Relaxed structures: Pnnm CuSe2(001) on P4/mbm Ta3B2(100)

2 cells of CuSe2(001) on 3 of Ta3B2(100), with [010] along [010]; the film is strained by −0.4% and −1.7% in the plane and +1.3% along its normal. The learned potential PET-MAD placed the film on the substrate, for up to three pairs of terminations. DFT then relaxed up to 6 Å on each side of the interface, with the rest of the substrate held and the rest of the film rigid, and the same atoms of each slab alone.

The interface (24 B, 14 Cu, 28 Se and 36 Ta atoms), relaxed in r2SCAN+rVV10:
102
Lattice="0 6.1691 0 -9.8406 0 0 0 0 38.4" pbc="T T F"
B -6.563 2.486 6.895
B -3.283 2.486 6.895
B -0.003 2.486 6.895
Ta -8.204 4.103 7.096
Ta -4.923 4.103 7.096
Ta -1.643 4.103 7.096
Ta -8.203 1.071 7.859
Ta -4.922 1.071 7.859
Ta -1.642 1.071 7.859
B -6.562 5.458 8.37
B -3.282 5.458 8.37
B -0.002 5.458 8.37
Ta -6.56 3.09 9.068
Ta -3.28 3.09 9.068
Ta 0 3.09 9.068
B -6.562 0.67 9.642
B -3.282 0.67 9.642
B -0.002 0.67 9.642
Ta -8.201 5.093 10.126
Ta -4.921 5.093 10.126
Ta -1.641 5.093 10.126
Ta -8.201 1.975 11.004
Ta -4.921 1.975 11.004
Ta -1.641 1.975 11.004
B -6.561 3.758 11.448
B -3.28 3.758 11.448
B 0 3.758 11.448
Ta -6.56 0 12.101
Ta -3.28 0 12.101
Ta 0 0 12.101
B -6.56 2.415 12.771
B -3.28 2.415 12.771
B 0 2.415 12.771
Ta -8.197 4.173 13.191
Ta -4.92 4.173 13.192
Ta -1.639 4.172 13.187
Ta -8.198 1.087 14.084
Ta -4.921 1.088 14.092
Ta -1.641 1.082 14.086
B -9.834 5.493 14.503
B -6.561 5.497 14.515
B -3.284 5.494 14.518
Ta -9.833 3.065 15.166
Ta -6.56 3.075 15.185
Ta -3.279 3.073 15.193
B -9.832 0.672 15.891
B -6.569 0.68 15.907
B -3.276 0.691 15.91
Ta -1.621 5.104 16.245
Ta -8.189 5.087 16.256
Ta -4.93 5.125 16.26
Ta -4.963 1.985 17.13
Ta -1.598 1.984 17.114
Ta -8.213 1.965 17.163
B -9.818 3.814 17.422
B -3.272 3.867 17.418
B -6.556 3.819 17.485
Ta -0.103 6.012 18.363
Ta -6.51 6.056 18.434
Ta -3.283 6.155 18.436
Cu -8.268 3.995 18.945
Se -3.28 2.68 19.104
Cu -5.791 3.521 19.423
Se -8.332 1.253 19.697
Se -1.588 5.717 20.28
Se -4.96 5.726 20.363
Se -8.076 4.28 21.373
Se -6.266 2.719 21.796
Cu -7.033 0.343 21.912
Se -1.315 2.553 22.252
Se -3.098 4.011 22.435
Cu -2.191 0.257 22.463
Se -8.613 0.981 23.905
Cu -4.842 3.284 23.927
Se -5.716 5.662 23.95
Se -3.883 0.943 23.997
Cu -9.631 3.247 24.005
Se -0.565 5.647 24.065
Cu -7.192 0.21 25.854
Cu -2.271 0.21 25.854
Se -6.261 2.593 25.856
Se -1.34 2.593 25.856
Se -8.124 4.001 25.86
Se -3.203 4.001 25.86
Cu -9.653 3.3 27.742
Cu -4.733 3.3 27.742
Se -8.727 0.92 27.75
Se -3.806 0.92 27.75
Se -5.659 5.672 27.752
Se -0.738 5.672 27.752
Se -6.315 2.519 29.548
Se -1.395 2.519 29.548
Se -8.07 4.075 29.55
Se -3.15 4.075 29.55
Cu -7.19 0.213 29.757
Cu -2.27 0.213 29.757
Cu -9.655 3.3 31.101
Cu -4.734 3.3 31.101
Se -8.804 1.021 31.585
Se -3.884 1.021 31.585
Se -5.588 5.579 31.583
Se -0.668 5.579 31.583

The strained slab of Pnnm CuSe2(001) alone (14 Cu and 28 Se atoms), relaxed in r2SCAN+rVV10:
42
Lattice="0 6.1691 0 -9.8406 0 0 0 0 25.6" pbc="T T F"
Se -8.766 1.012 7.07
Se -3.846 1.012 7.071
Se -5.566 5.584 7.07
Se -0.645 5.584 7.07
Cu -9.626 3.299 7.51
Cu -4.706 3.299 7.51
Cu -7.165 0.213 8.906
Cu -2.244 0.213 8.906
Se -6.285 2.535 9.11
Se -1.364 2.535 9.11
Se -8.046 4.061 9.11
Se -3.125 4.061 9.11
Se -8.7 0.919 10.9
Se -3.779 0.919 10.9
Cu -9.625 3.299 10.903
Cu -4.705 3.299 10.903
Se -5.632 5.677 10.899
Se -0.712 5.676 10.9
Cu -7.166 0.21 12.795
Cu -2.245 0.21 12.795
Se -6.234 2.594 12.797
Se -1.314 2.594 12.797
Se -8.098 4.001 12.801
Se -3.177 4.001 12.801
Se -8.7 0.921 14.691
Se -3.78 0.921 14.691
Cu -9.627 3.3 14.683
Cu -4.707 3.3 14.683
Se -5.633 5.672 14.693
Se -0.712 5.672 14.693
Se -6.289 2.519 16.489
Se -1.368 2.519 16.489
Se -8.044 4.075 16.491
Se -3.124 4.075 16.491
Cu -7.164 0.213 16.698
Cu -2.244 0.213 16.698
Cu -9.628 3.3 18.042
Cu -4.708 3.3 18.042
Se -8.778 1.021 18.526
Se -3.858 1.021 18.526
Se -5.562 5.579 18.524
Se -0.642 5.579 18.524

The interface (24 B, 14 Cu, 28 Se and 36 Ta atoms), relaxed in r2SCAN+rVV10:
102
Lattice="0 6.1691 0 -9.8406 0 0 0 0 38.4" pbc="T T F"
Ta -8.202 0.912 6.953
Ta -4.922 0.912 6.953
Ta -1.642 0.912 6.953
B -6.561 5.575 7.427
B -3.281 5.575 7.427
B -0.001 5.575 7.427
Ta -6.561 3.094 7.742
Ta -3.281 3.094 7.742
Ta -0.001 3.094 7.742
B -6.563 0.746 8.622
B -3.283 0.746 8.622
B -0.003 0.746 8.622
Ta -8.2 5.08 9.019
Ta -4.92 5.08 9.019
Ta -1.64 5.08 9.019
Ta -8.2 2.004 9.857
Ta -4.92 2.004 9.857
Ta -1.64 2.004 9.857
B -6.561 3.754 10.291
B -3.281 3.754 10.291
B -0.001 3.754 10.291
Ta -6.56 0.01 10.98
Ta -3.28 0.01 10.98
Ta 0 0.01 10.98
B -6.56 2.416 11.624
B -3.28 2.416 11.624
B 0 2.416 11.624
Ta -8.2 4.179 12.058
Ta -4.92 4.179 12.058
Ta -1.64 4.179 12.058
Ta -8.2 1.094 12.954
Ta -4.92 1.094 12.954
Ta -1.64 1.094 12.954
B -6.559 5.494 13.394
B -3.28 5.493 13.408
B -0.004 5.495 13.396
Ta -6.558 3.087 14.033
Ta -3.281 3.086 14.041
Ta -0.004 3.088 14.033
B -9.837 0.66 14.723
B -6.566 0.658 14.717
B -3.282 0.658 14.734
Ta -8.201 5.097 15.141
Ta -4.924 5.094 15.172
Ta -1.641 5.099 15.176
Ta -8.198 1.974 15.983
Ta -4.93 1.977 16
Ta -1.637 1.979 15.994
B -9.827 3.798 16.424
B -6.575 3.789 16.427
B -3.282 3.803 16.449
Ta -9.795 0.025 17.226
Ta -6.598 0.024 17.206
Ta -3.301 0.028 17.275
B -9.805 2.417 17.589
B -6.584 2.398 17.618
B -3.28 2.43 17.602
Ta -4.959 3.991 18.133
Ta -1.613 3.991 18.127
Ta -8.194 4.061 18.117
Se -1.528 0.167 19.245
Se -5.173 0.107 19.297
Se -9.784 2.721 19.66
Se -3.28 2.74 19.718
Se -6.617 2.875 19.732
Cu -3.39 5.041 20.127
Cu -9.591 5.113 20.282
Se -7.773 5.631 21.674
Cu -7.209 1.692 22.017
Se -2.947 5.945 22.234
Se -1.098 4.425 22.258
Cu -1.988 2.103 22.393
Se -5.483 1.33 23.754
Se -8.327 2.879 23.808
Cu -9.18 5.25 23.759
Se -3.695 2.868 23.857
Se -0.316 1.392 23.956
Cu -4.426 5.237 23.973
Cu -6.843 2.131 25.758
Cu -1.923 2.131 25.758
Se -5.912 4.515 25.759
Se -0.992 4.515 25.759
Se -7.775 5.922 25.764
Se -2.855 5.922 25.764
Cu -9.305 5.221 27.645
Cu -4.385 5.221 27.645
Se -5.31 1.424 27.655
Se -0.39 1.424 27.655
Se -8.378 2.842 27.654
Se -3.458 2.842 27.654
Se -5.966 4.441 29.451
Se -1.046 4.441 29.451
Se -7.722 5.996 29.453
Se -2.801 5.996 29.453
Cu -6.841 2.134 29.66
Cu -1.921 2.134 29.66
Cu -9.306 5.221 31.004
Cu -4.386 5.221 31.004
Se -5.24 1.331 31.486
Se -0.319 1.331 31.486
Se -8.456 2.942 31.488
Se -3.535 2.942 31.488

The interface (24 B, 14 Cu, 28 Se and 36 Ta atoms), relaxed in r2SCAN+rVV10:
102
Lattice="0 6.1691 0 -9.8406 0 0 0 0 38.4" pbc="T T F"
Ta -6.561 0.153 6.769
Ta -3.281 0.153 6.769
Ta -0.001 0.153 6.769
B -6.563 2.331 7.611
B -3.283 2.331 7.611
B -0.003 2.331 7.611
Ta -8.203 4.154 7.817
Ta -4.923 4.154 7.817
Ta -1.642 4.154 7.817
Ta -8.201 1.045 8.738
Ta -4.921 1.045 8.738
Ta -1.641 1.045 8.738
B -6.562 5.463 9.085
B -3.281 5.463 9.085
B -0.001 5.463 9.085
Ta -6.561 3.098 9.805
Ta -3.28 3.098 9.805
Ta 0 3.098 9.805
B -6.562 0.662 10.495
B -3.281 0.662 10.495
B -0.001 0.662 10.495
Ta -8.201 5.074 10.898
Ta -4.921 5.074 10.898
Ta -1.641 5.074 10.898
Ta -8.201 1.992 11.802
Ta -4.921 1.992 11.802
Ta -1.641 1.992 11.802
B -6.56 3.754 12.217
B -3.28 3.754 12.217
B 0 3.754 12.217
Ta -6.56 0 12.886
Ta -3.28 0 12.886
Ta 0 0 12.886
B -0.001 2.418 13.534
B -6.55 2.426 13.571
B -3.29 2.425 13.567
Ta -8.193 4.203 13.994
Ta -4.918 4.202 14.027
Ta -1.646 4.2 13.99
Ta -8.188 1.088 14.856
Ta -4.919 1.081 14.91
Ta -1.656 1.083 14.861
B -9.832 5.5 15.303
B -6.565 5.499 15.362
B -3.264 5.494 15.37
Ta -0.009 3.088 15.897
Ta -6.553 3.09 16.013
Ta -3.273 3.069 16.01
B -0.008 0.702 16.458
B -6.59 0.688 16.604
B -3.261 0.701 16.63
Ta -8.261 5.144 17.07
Ta -1.591 5.137 17.106
Ta -4.879 5.16 17.182
Ta -8.288 1.9 17.891
Ta -1.561 1.874 17.946
Ta -4.92 1.885 18.032
B -0.005 3.56 18.073
B -6.527 3.616 18.211
B -3.202 3.648 18.215
Se -9.728 0.055 19.198
Se -5.22 5.931 19.567
Cu -3.019 5.082 19.654
Se -3.158 2.441 19.94
Cu -9.111 3.699 19.914
Se -6.859 2.595 19.957
Se -2.095 5.537 21.822
Se -0.318 3.878 22.02
Se -7.059 5.527 22.242
Cu -1.255 1.621 22.335
Cu -6.195 1.681 22.417
Se -5.286 4.024 22.42
Se -4.572 0.951 24.037
Cu -8.656 4.754 23.97
Cu -3.599 4.818 23.959
Se -9.572 0.904 24.095
Se -7.772 2.401 24.081
Se -2.766 2.431 24.071
Cu -6.167 1.668 25.915
Cu -1.246 1.668 25.915
Se -5.235 4.052 25.917
Se -0.315 4.052 25.917
Se -7.098 5.459 25.921
Se -2.178 5.459 25.921
Se -9.554 0.961 27.812
Se -4.633 0.961 27.812
Se -7.701 2.379 27.811
Se -2.781 2.379 27.811
Cu -8.628 4.758 27.802
Cu -3.708 4.758 27.802
Se -5.29 3.977 29.609
Se -0.369 3.977 29.609
Se -7.045 5.533 29.611
Se -2.125 5.533 29.611
Cu -6.165 1.671 29.818
Cu -1.244 1.671 29.818
Cu -8.629 4.758 31.162
Cu -3.709 4.758 31.162
Se -9.483 0.868 31.644
Se -4.563 0.868 31.644
Se -7.779 2.479 31.646
Se -2.859 2.479 31.646
